Relaxed surfaces of Nb5C6 (Cmmm)

Miller indices refer to the conventional cell with roughly a = 4.4 Å, b = 13.3 Å, c = 4.4 Å. A slab's termination, or an adsorbate's site, needn't be the most stable one. Unless it was free, the lattice is the bulk crystal's, which may come from another functional.

A (010) slab (12 C and 10 Nb atoms), relaxed in r2SCAN:
22
Lattice="4.4162 0 0 0 4.4162 0 0 0 26.1514" pbc="T T F"
C 0 0 7.289
C 2.208 2.208 7.507
Nb 0 2.208 7.639
Nb 2.208 0 7.652
C 2.208 0 9.687
C 0 2.208 9.671
Nb 2.208 2.208 9.725
Nb 0 2.208 11.817
Nb 2.208 0 11.851
C 2.208 2.208 11.936
C 0 0 12.004
C 0 2.208 14.148
C 2.208 0 14.215
Nb 0 0 14.334
Nb 2.208 2.208 14.301
Nb 2.208 0 16.426
C 0 0 16.48
C 2.208 2.208 16.465
Nb 0 0 18.513
Nb 2.208 2.208 18.5
C 2.208 0 18.644
C 0 2.208 18.862

A (001) slab (18 C and 15 Nb atoms), relaxed in r2SCAN with the first 11 atoms held:
33
Lattice="4.4162 0 0 -2.2081 6.7599 0 0 0 25.8206" pbc="T T F"
C 2.208 0 11.806
Nb 2.208 2.136 11.806
C 0 2.306 11.806
C 2.208 4.454 11.806
Nb 0 4.624 11.806
C 0 0 14.014
Nb 2.208 0 14.014
Nb 0 2.127 14.014
C 2.208 2.224 14.014
C 0 4.535 14.014
Nb 2.208 4.632 14.014
C 2.208 0 7.375
C 0 2.306 7.404
C 2.208 4.454 7.404
Nb 2.208 2.194 7.492
Nb 0 4.566 7.492
C 0 0 9.616
Nb 0 2.094 9.635
C 2.208 2.218 9.559
C 0 4.542 9.559
Nb 2.208 4.666 9.635
Nb 2.208 0 9.681
Nb 2.208 2.136 16.178
Nb 0 4.624 16.178
C 2.208 0 16.286
C 0 2.294 16.275
C 2.208 4.466 16.275
Nb 2.208 0 18.308
Nb 0 2.226 18.299
Nb 2.208 4.534 18.299
C 2.208 2.254 18.437
C 0 4.506 18.437
C 0 0 18.691
